Relaxed structures: Pm-3m BaNbO3(111) on P4/nmm InBi(001)

5 cells of BaNbO3(111) on 6 of InBi(001), with [1-21] along [100]; the film is strained by +1.1% and −2.8% in the plane and +0.9% along its normal. The learned potential PET-MAD placed the film on the substrate, for up to three pairs of terminations. DFT then relaxed up to 6 Å on each side of the interface, with the rest of the substrate held and the rest of the film rigid, and the same atoms of each slab alone.

The interface (25 Ba, 36 Bi, 36 In, 25 Nb and 75 O atoms), relaxed in r2SCAN+rVV10:
197
Lattice="-9.7347 0 0 -4.8673 -14.602 0 0 0 40.32" pbc="T T F"
Bi -9.722 -12.161 6.875
Bi -4.854 -12.161 6.875
Bi -9.722 -7.294 6.875
Bi -4.854 -7.294 6.875
Bi -9.721 -2.426 6.875
Bi -4.854 -2.426 6.875
In -9.732 -14.597 8.664
In -4.865 -14.597 8.664
In -12.155 -12.165 8.662
In -7.288 -12.165 8.662
In -9.732 -9.73 8.664
In -4.865 -9.73 8.664
In -12.155 -7.297 8.662
In -7.288 -7.297 8.662
In -9.732 -4.862 8.664
In -4.865 -4.862 8.664
In -7.288 -2.43 8.662
In -2.421 -2.43 8.662
Bi -12.169 -14.598 10.547
Bi -7.302 -14.598 10.547
Bi -12.169 -9.731 10.547
Bi -7.302 -9.731 10.547
Bi -7.302 -4.864 10.547
Bi -2.435 -4.864 10.547
Bi -9.735 -12.168 11.871
Bi -4.867 -12.168 11.871
Bi -9.735 -7.301 11.871
Bi -4.867 -7.301 11.871
Bi -9.735 -2.434 11.871
Bi -4.867 -2.434 11.871
In -12.168 -12.168 13.768
In -7.301 -12.168 13.768
In -9.735 -9.735 13.768
In -4.867 -9.735 13.768
In -7.301 -7.301 13.768
In -2.434 -7.301 13.768
In -9.735 -4.867 13.768
In -4.867 -4.867 13.768
In -7.301 -2.434 13.768
In -2.434 -2.434 13.768
In -4.867 0 13.768
In 0 0 13.768
Bi -12.168 -9.735 15.665
Bi -7.301 -9.735 15.665
Bi -7.301 -4.867 15.665
Bi -2.434 -4.867 15.665
Bi -7.301 0 15.665
Bi -2.434 0 15.665
Bi -8.988 -12.045 17.508
In -2.349 -2.385 17.561
Bi -10.159 -6.44 17.701
Bi -5.448 -12.338 17.787
In -12.162 -12.212 17.767
Bi -5.167 -3.534 17.867
Bi -4.271 -7.84 17.988
In -5.145 -0.356 18.027
In -10.148 -9.371 18.136
In -7.25 -7.306 18.159
Bi -9.317 -2.56 18.563
In -5.143 -14.485 19.803
In -5.162 -10.138 19.764
In -11.794 -7.553 20.221
In -4.542 -5.747 20.183
In -6.633 -2.383 20.282
Bi -11.927 -14.041 20.425
In -8.768 -11.362 20.431
In -10.488 -4.691 20.357
Bi -11.851 -10.677 20.5
Bi -8.073 -14.38 20.687
Bi -7.49 -5.295 20.669
Bi -3.448 -2.874 20.684
Bi -7.867 -8.571 20.87
Nb -10.343 -12.737 22.575
Nb -5.563 -9.741 22.63
Nb -10.3 -6.877 22.628
Nb -5.501 -4.036 22.565
Nb -0.73 -0.97 22.562
O -4.792 -14.191 23.62
O -4.763 -11.238 23.609
O -4.693 -8.329 23.573
O -9.614 -2.471 23.577
O -11.996 -12.7 23.707
O -9.592 -11.275 23.75
O -11.936 -6.871 23.687
O -9.568 -5.416 23.738
O -4.705 -5.412 23.713
Ba -7.141 -1.056 23.688
O -9.641 -14.167 23.782
Ba -7.171 -12.698 23.76
Ba -12.007 -9.795 23.792
O -7.104 -9.833 23.821
O -9.598 -8.325 23.775
Ba -7.111 -6.845 23.846
Ba -2.275 -3.988 23.759
O -7.111 -3.909 23.779
O -4.766 -2.52 23.767
O -2.283 -1.055 23.768
Nb -13.647 -12.717 24.802
Nb -3.87 -6.872 24.837
Nb -8.781 -3.919 24.815
Nb -3.937 -1.056 24.849
Nb -8.794 -9.815 24.879
O -5.557 -12.715 26.049
O -12.86 -14.185 26.051
O -7.983 -14.174 26.076
Ba -10.432 -12.727 26.109
O -7.994 -11.276 26.1
O -12.858 -11.244 26.051
O -10.419 -9.8 26.097
Ba -5.552 -9.803 26.141
O -3.107 -8.355 26.06
O -7.979 -8.332 26.102
Ba -10.405 -6.869 26.128
O -5.532 -6.887 26.075
O -7.98 -5.398 26.088
O -3.093 -5.413 26.078
O -10.423 -3.925 26.063
Ba -5.555 -3.949 26.106
O -8.01 -2.457 26.064
O -3.13 -2.512 26.091
O -5.567 -1.039 26.092
Ba -0.696 -1.029 26.104
Nb -7.19 -1.023 27.249
Nb -7.175 -12.721 27.254
Nb -12.049 -9.801 27.256
Nb -7.162 -6.868 27.259
Nb -2.307 -3.959 27.256
O -11.236 -14.176 28.435
O -6.369 -14.176 28.435
Ba -13.67 -12.716 28.435
O -8.803 -12.716 28.435
O -11.236 -11.256 28.435
O -6.369 -11.256 28.435
Ba -8.803 -9.796 28.435
O -3.935 -9.796 28.435
O -11.236 -8.336 28.435
O -6.369 -8.336 28.435
O -8.803 -6.875 28.435
Ba -3.935 -6.875 28.435
O -11.236 -5.415 28.435
O -6.369 -5.415 28.435
Ba -8.803 -3.955 28.435
O -3.935 -3.955 28.435
O -6.369 -2.495 28.435
O -1.502 -2.495 28.435
O -8.803 -1.035 28.435
Ba -3.935 -1.035 28.435
Nb -10.422 -12.712 29.706
Nb -5.555 -9.792 29.706
Nb -10.422 -6.871 29.706
Nb -5.555 -3.951 29.706
Nb -0.688 -1.03 29.706
O -14.449 -14.237 30.735
O -9.672 -14.161 30.748
O -12.073 -12.653 30.701
O -9.582 -11.317 30.735
O -4.805 -11.24 30.748
O -7.206 -9.732 30.701
O -4.715 -8.396 30.735
O -9.672 -8.32 30.748
O -2.338 -6.812 30.701
O -9.582 -5.476 30.735
O -4.805 -5.399 30.748
O -7.206 -3.891 30.701
O -4.715 -2.555 30.735
O -9.672 -2.479 30.748
O -2.338 -0.971 30.701
Ba -7.167 -12.711 31.007
Ba -12.034 -9.79 31.007
Ba -7.167 -6.87 31.007
Ba -2.299 -3.95 31.007
Ba -7.167 -1.029 31.007
Nb -13.632 -12.696 32.233
Nb -8.764 -9.776 32.233
Nb -3.897 -6.856 32.233
Nb -8.764 -3.935 32.233
Nb -3.897 -1.015 32.233
O -8.143 -14.12 33.091
O -12.647 -14.013 33.055
O -5.512 -12.96 33.054
O -13.011 -11.199 33.091
O -7.779 -11.092 33.055
O -10.38 -10.039 33.054
O -8.143 -8.279 33.091
O -2.912 -8.172 33.055
O -5.512 -7.119 33.054
O -3.276 -5.359 33.091
O -7.779 -5.252 33.055
O -10.38 -4.198 33.054
O -8.143 -2.438 33.091
O -2.912 -2.331 33.055
O -5.512 -1.278 33.054
Ba -10.347 -12.648 33.472
Ba -5.48 -9.728 33.472
Ba -10.347 -6.808 33.472
Ba -5.48 -3.887 33.472
Ba -0.612 -0.967 33.472

The strained slab of Pm-3m BaNbO3(111) alone (25 Ba, 25 Nb and 75 O atoms), relaxed in r2SCAN+rVV10:
125
Lattice="-9.7347 0 0 -4.8673 -14.602 0 0 0 24" pbc="T T F"
Nb -10.345 -12.7 6.655
Nb -5.478 -9.78 6.655
Nb -10.345 -6.86 6.655
Nb -5.478 -3.939 6.655
Nb -0.611 -1.019 6.655
O -9.538 -14.204 7.421
O -14.404 -14.116 7.417
O -4.671 -11.283 7.421
O -9.537 -11.196 7.417
O -9.538 -8.363 7.421
O -4.67 -8.275 7.417
O -9.537 -5.355 7.417
O -4.671 -5.443 7.421
O -9.538 -2.522 7.421
O -4.67 -2.435 7.417
O -12.015 -12.7 7.461
O -7.148 -9.779 7.461
O -12.015 -6.859 7.461
O -7.148 -3.939 7.461
O -2.28 -1.018 7.461
Ba -7.112 -12.701 7.688
Ba -11.98 -9.78 7.688
Ba -7.112 -6.86 7.688
Ba -2.245 -3.939 7.688
Ba -7.112 -1.019 7.688
Nb -13.628 -12.702 8.721
Nb -8.761 -9.781 8.721
Nb -3.894 -6.861 8.721
Nb -8.761 -3.941 8.721
Nb -3.894 -1.02 8.721
O -12.835 -14.176 9.892
O -7.968 -14.148 9.893
O -5.54 -12.703 9.897
O -7.968 -11.256 9.892
O -12.836 -11.228 9.893
O -10.407 -9.783 9.897
O -7.968 -8.308 9.893
O -3.101 -8.335 9.892
O -5.54 -6.863 9.897
O -7.968 -5.415 9.892
O -3.101 -5.387 9.893
O -10.407 -3.942 9.897
O -7.968 -2.467 9.893
O -3.101 -2.495 9.892
O -5.54 -1.022 9.897
Ba -10.421 -12.703 10.052
Ba -5.554 -9.783 10.052
Ba -10.421 -6.862 10.052
Ba -5.554 -3.942 10.052
Ba -0.687 -1.022 10.052
Nb -7.165 -12.703 11.109
Nb -12.032 -9.783 11.109
Nb -7.165 -6.862 11.109
Nb -2.297 -3.942 11.109
Nb -7.165 -1.022 11.109
O -11.23 -14.163 12.294
O -6.363 -14.163 12.294
Ba -13.664 -12.703 12.294
O -8.796 -12.703 12.294
O -11.23 -11.243 12.294
O -6.363 -11.243 12.294
Ba -8.796 -9.783 12.294
O -3.929 -9.783 12.294
O -11.23 -8.323 12.294
O -6.363 -8.323 12.294
O -8.796 -6.862 12.294
Ba -3.929 -6.862 12.294
O -11.23 -5.402 12.294
O -6.363 -5.402 12.294
Ba -8.796 -3.942 12.294
O -3.929 -3.942 12.294
O -6.363 -2.482 12.294
O -1.495 -2.482 12.294
O -8.796 -1.022 12.294
Ba -3.929 -1.022 12.294
Nb -10.416 -12.699 13.565
Nb -5.548 -9.779 13.565
Nb -10.416 -6.858 13.565
Nb -5.548 -3.938 13.565
Nb -0.681 -1.018 13.565
O -14.443 -14.224 14.595
O -9.666 -14.148 14.607
O -12.067 -12.64 14.56
O -9.575 -11.304 14.595
O -4.798 -11.227 14.607
O -7.199 -9.719 14.56
O -4.708 -8.383 14.595
O -9.666 -8.307 14.607
O -2.332 -6.799 14.56
O -9.575 -5.463 14.595
O -4.798 -5.386 14.607
O -7.199 -3.878 14.56
O -9.666 -2.466 14.607
O -4.708 -2.542 14.595
O -2.332 -0.958 14.56
Ba -7.16 -12.698 14.867
Ba -12.028 -9.777 14.867
Ba -7.16 -6.857 14.867
Ba -2.293 -3.936 14.867
Ba -7.16 -1.016 14.867
Nb -13.625 -12.683 16.093
Nb -8.758 -9.763 16.093
Nb -3.891 -6.843 16.093
Nb -8.758 -3.922 16.093
Nb -3.891 -1.002 16.093
O -12.64 -14 16.914
O -5.506 -12.947 16.914
O -7.773 -11.079 16.914
O -10.373 -10.026 16.914
O -2.906 -8.159 16.914
O -5.506 -7.106 16.914
O -7.773 -5.239 16.914
O -10.373 -4.185 16.914
O -2.906 -2.318 16.914
O -5.506 -1.265 16.914
O -8.137 -14.107 16.95
O -13.004 -11.186 16.95
O -8.137 -8.266 16.95
O -3.27 -5.346 16.95
O -8.137 -2.425 16.95
Ba -10.341 -12.636 17.331
Ba -5.473 -9.715 17.331
Ba -10.341 -6.795 17.331
Ba -5.473 -3.874 17.331
Ba -0.606 -0.954 17.331

The interface (25 Ba, 36 Bi, 36 In, 25 Nb and 75 O atoms), relaxed in r2SCAN+rVV10:
197
Lattice="-9.7347 0 0 -4.8673 -14.602 0 0 0 40.96" pbc="T T F"
Bi -9.722 -12.161 6.716
Bi -4.854 -12.161 6.716
Bi -9.722 -7.294 6.716
Bi -4.854 -7.294 6.716
Bi -9.721 -2.426 6.716
Bi -4.854 -2.426 6.716
In -9.732 -14.597 8.505
In -4.865 -14.597 8.505
In -12.155 -12.165 8.503
In -7.288 -12.165 8.503
In -9.732 -9.73 8.505
In -4.865 -9.73 8.505
In -12.155 -7.297 8.503
In -7.288 -7.297 8.503
In -9.732 -4.862 8.505
In -4.865 -4.862 8.505
In -7.288 -2.43 8.503
In -2.421 -2.43 8.503
Bi -12.169 -14.598 10.388
Bi -7.302 -14.598 10.388
Bi -12.169 -9.731 10.388
Bi -7.302 -9.731 10.388
Bi -7.302 -4.864 10.388
Bi -2.435 -4.864 10.388
Bi -9.735 -12.168 11.712
Bi -4.867 -12.168 11.712
Bi -9.735 -7.301 11.712
Bi -4.867 -7.301 11.712
Bi -9.735 -2.434 11.712
Bi -4.867 -2.434 11.712
In -12.168 -12.168 13.609
In -7.301 -12.168 13.609
In -9.735 -9.735 13.609
In -4.867 -9.735 13.609
In -7.301 -7.301 13.609
In -2.434 -7.301 13.609
In -9.735 -4.867 13.609
In -4.867 -4.867 13.609
In -7.301 -2.434 13.609
In -2.434 -2.434 13.609
In -4.867 0 13.609
In 0 0 13.609
Bi -12.168 -9.735 15.506
Bi -7.301 -9.735 15.506
Bi -7.301 -4.867 15.506
Bi -2.434 -4.867 15.506
Bi -7.301 0 15.506
Bi -2.434 0 15.506
Bi -4.855 -12.181 16.837
Bi -4.857 -7.237 16.839
Bi -9.749 -12.156 16.895
Bi -9.745 -7.369 16.887
Bi -9.735 -2.511 16.86
Bi -4.87 -2.352 16.876
In -4.841 -9.711 18.618
In -9.722 -0.034 18.64
In -7.293 -12.168 18.732
In -7.29 -7.318 18.732
In -9.737 -4.927 18.739
In -4.853 -4.811 18.697
In -9.746 -14.563 18.808
In -12.176 -12.165 18.787
In -9.747 -9.759 18.824
In -2.441 -7.292 18.774
In -7.301 -2.438 18.763
In -2.433 -2.418 18.754
Bi -7.211 -14.583 20.574
Bi -12.271 -9.721 20.619
Bi -7.186 -9.746 20.562
Bi -7.272 -4.893 20.569
Bi -2.446 -4.845 20.595
Bi -7.392 -0.008 20.611
Ba -4.809 -12.241 23.058
Ba -4.845 -6.449 23.147
Ba -9.662 -9.312 23.248
Ba -9.64 -3.491 23.163
Ba -4.828 -0.62 23.239
O -6.864 -13.659 23.984
O -12.385 -13.542 24.007
O -9.685 -12.701 24
O -11.785 -10.764 23.976
O -7.464 -10.665 24.014
O -4.801 -9.761 23.977
O -6.94 -7.875 23.968
O -2.614 -7.686 23.979
O -9.67 -6.802 23.997
O -2.025 -4.885 24.002
O -7.467 -4.838 24.033
O -4.805 -3.925 23.987
O -6.958 -2.05 23.959
O -2.598 -1.859 23.991
O -9.659 -1.004 23.987
Nb -11.284 -12.315 24.795
Nb -6.396 -9.412 24.798
Nb -11.272 -6.45 24.796
Nb -6.401 -3.575 24.803
Nb -1.515 -0.622 24.791
Ba -7.992 -12.332 25.97
Ba -12.857 -9.396 25.958
Ba -7.992 -6.497 25.987
Ba -3.122 -3.55 25.97
Ba -7.99 -0.65 25.97
O -10.339 -10.868 26.343
O -5.469 -7.944 26.339
O -5.473 -2.1 26.33
O -10.485 -13.838 26.366
O -5.466 -13.796 26.364
O -12.811 -12.222 26.39
O -5.604 -10.91 26.369
O -7.949 -9.314 26.378
O -10.473 -8 26.352
O -3.079 -6.385 26.379
O -5.607 -5.069 26.373
O -10.339 -5.031 26.364
O -7.948 -3.47 26.386
O -0.737 -2.151 26.365
O -3.085 -0.543 26.369
Nb -4.737 -12.317 27.322
Nb -9.608 -9.401 27.321
Nb -4.737 -6.476 27.322
Nb -9.607 -3.556 27.324
Nb -4.739 -0.634 27.32
Ba -11.21 -12.315 28.534
Ba -6.342 -9.395 28.532
Ba -11.21 -6.476 28.533
Ba -6.341 -3.553 28.534
Ba -1.476 -0.633 28.532
O -13.628 -13.758 28.671
O -8.808 -13.782 28.668
O -6.325 -12.348 28.668
O -3.94 -10.86 28.676
O -8.766 -10.839 28.666
O -11.194 -9.427 28.664
O -8.808 -7.939 28.669
O -3.897 -7.918 28.664
O -6.325 -6.511 28.665
O -8.763 -4.997 28.672
O -3.939 -5.021 28.673
O -1.458 -3.585 28.669
O -8.807 -2.099 28.674
O -3.898 -2.079 28.66
O -6.325 -0.672 28.666
Nb -7.977 -12.319 29.801
Nb -12.844 -9.398 29.801
Nb -7.977 -6.478 29.801
Nb -3.109 -3.557 29.801
Nb -7.977 -0.637 29.801
Ba -4.731 -12.319 30.882
Ba -9.598 -9.399 30.882
Ba -4.731 -6.478 30.882
Ba -9.598 -3.558 30.882
Ba -4.731 -0.637 30.882
O -12.043 -13.79 31.023
O -7.174 -13.768 31.018
O -9.609 -12.321 31.006
O -7.176 -10.87 31.023
O -12.041 -10.847 31.018
O -4.742 -9.4 31.006
O -12.043 -7.949 31.023
O -7.174 -7.927 31.018
O -9.609 -6.48 31.006
O -7.176 -5.029 31.023
O -2.307 -5.006 31.018
O -4.742 -3.56 31.006
O -7.174 -2.086 31.018
O -2.308 -2.109 31.023
O -9.609 -0.639 31.006
Nb -11.251 -12.316 32.189
Nb -6.384 -9.396 32.189
Nb -11.251 -6.475 32.189
Nb -6.384 -3.555 32.189
Nb -1.516 -0.635 32.189
Ba -8.034 -12.315 33.221
Ba -3.167 -9.395 33.221
Ba -8.034 -6.474 33.221
Ba -3.167 -3.554 33.221
Ba -8.034 -0.634 33.221
O -5.615 -13.811 33.527
O -12.861 -12.311 33.504
O -10.482 -10.89 33.527
O -7.993 -9.391 33.504
O -5.615 -7.97 33.527
O -3.126 -6.47 33.504
O -10.482 -5.049 33.527
O -7.993 -3.55 33.504
O -5.615 -2.129 33.527
O -3.126 -0.629 33.504
O -10.485 -13.724 33.556
O -5.618 -10.803 33.556
O -10.485 -7.883 33.556
O -5.618 -4.962 33.556
O -0.75 -2.042 33.556
Nb -4.804 -12.311 34.251
Nb -9.671 -9.39 34.251
Nb -4.804 -6.47 34.251
Nb -9.671 -3.549 34.251
Nb -4.804 -0.629 34.251

The strained slab of Pm-3m BaNbO3(111) alone (25 Ba, 25 Nb and 75 O atoms), relaxed in r2SCAN+rVV10:
125
Lattice="-9.7347 0 0 -4.8673 -14.602 0 0 0 24" pbc="T T F"
Ba -4.784 -12.277 6.783
Ba -9.651 -9.357 6.783
Ba -4.783 -6.436 6.783
Ba -9.651 -3.516 6.783
Ba -4.783 -0.595 6.783
O -7.034 -13.749 7.04
O -11.901 -10.828 7.04
O -7.034 -7.908 7.04
O -2.166 -4.987 7.04
O -7.034 -2.067 7.04
O -12.188 -13.651 7.078
O -9.622 -12.519 7.071
O -7.321 -10.731 7.078
O -4.755 -9.598 7.071
O -12.188 -7.81 7.078
O -9.622 -6.678 7.071
O -7.321 -4.89 7.078
O -4.755 -3.758 7.071
O -2.454 -1.969 7.078
O -9.622 -0.837 7.071
Nb -11.239 -12.308 7.898
Nb -6.372 -9.388 7.898
Nb -11.239 -6.468 7.898
Nb -6.372 -3.547 7.898
Nb -1.504 -0.627 7.898
Ba -7.975 -12.317 9.122
Ba -12.842 -9.397 9.122
Ba -7.975 -6.477 9.122
Ba -3.108 -3.556 9.122
Ba -7.975 -0.636 9.122
O -10.429 -13.831 9.396
O -5.475 -13.762 9.373
O -12.819 -12.255 9.414
O -5.562 -10.91 9.396
O -10.342 -10.841 9.373
O -7.952 -9.334 9.414
O -10.429 -7.99 9.396
O -5.475 -7.921 9.373
O -3.084 -6.414 9.414
O -5.562 -5.069 9.396
O -10.342 -5 9.373
O -7.952 -3.493 9.414
O -10.429 -2.149 9.396
O -5.475 -2.08 9.373
O -3.084 -0.573 9.414
Nb -4.723 -12.315 10.46
Nb -9.59 -9.395 10.46
Nb -4.723 -6.474 10.46
Nb -9.59 -3.554 10.46
Nb -4.723 -0.634 10.46
Ba -11.203 -12.316 11.607
Ba -6.336 -9.396 11.607
Ba -11.203 -6.475 11.607
Ba -6.336 -3.555 11.607
Ba -1.469 -0.634 11.607
O -13.639 -13.758 11.718
O -8.799 -13.792 11.728
O -6.329 -12.338 11.716
O -3.932 -10.872 11.728
O -8.772 -10.838 11.718
O -11.197 -9.418 11.716
O -8.799 -7.951 11.728
O -3.904 -7.917 11.718
O -6.329 -6.497 11.716
O -8.772 -4.997 11.718
O -3.932 -5.031 11.728
O -1.462 -3.577 11.716
O -8.799 -2.111 11.728
O -3.904 -2.077 11.718
O -6.329 -0.657 11.716
Nb -7.975 -12.32 12.888
Nb -12.842 -9.399 12.888
Nb -7.975 -6.479 12.888
Nb -3.108 -3.558 12.888
Nb -7.975 -0.638 12.888
Ba -4.729 -12.32 13.969
Ba -9.597 -9.4 13.969
Ba -4.729 -6.479 13.969
Ba -9.597 -3.559 13.969
Ba -4.729 -0.639 13.969
O -12.041 -13.791 14.11
O -7.173 -13.769 14.105
O -9.608 -12.322 14.093
O -7.174 -10.871 14.11
O -12.04 -10.848 14.105
O -4.74 -9.402 14.093
O -12.041 -7.951 14.11
O -7.173 -7.928 14.105
O -9.608 -6.481 14.093
O -7.174 -5.03 14.11
O -2.305 -5.007 14.105
O -4.74 -3.561 14.093
O -7.173 -2.087 14.105
O -2.307 -2.11 14.11
O -9.608 -0.64 14.093
Nb -11.249 -12.317 15.276
Nb -6.382 -9.397 15.276
Nb -11.249 -6.477 15.276
Nb -6.382 -3.556 15.276
Nb -1.515 -0.636 15.276
Ba -8.033 -12.316 16.308
Ba -3.165 -9.396 16.308
Ba -8.033 -6.476 16.308
Ba -3.165 -3.555 16.308
Ba -8.033 -0.635 16.308
O -5.614 -13.812 16.614
O -10.483 -13.725 16.642
O -12.859 -12.312 16.591
O -10.481 -10.891 16.614
O -5.616 -10.804 16.642
O -7.992 -9.392 16.591
O -5.613 -7.971 16.614
O -10.483 -7.884 16.642
O -3.124 -6.471 16.591
O -10.481 -5.051 16.614
O -5.616 -4.964 16.642
O -7.992 -3.551 16.591
O -5.613 -2.13 16.614
O -0.749 -2.043 16.642
O -3.124 -0.631 16.591
Nb -4.802 -12.312 17.338
Nb -9.669 -9.391 17.338
Nb -4.802 -6.471 17.338
Nb -9.669 -3.551 17.338
Nb -4.802 -0.63 17.338
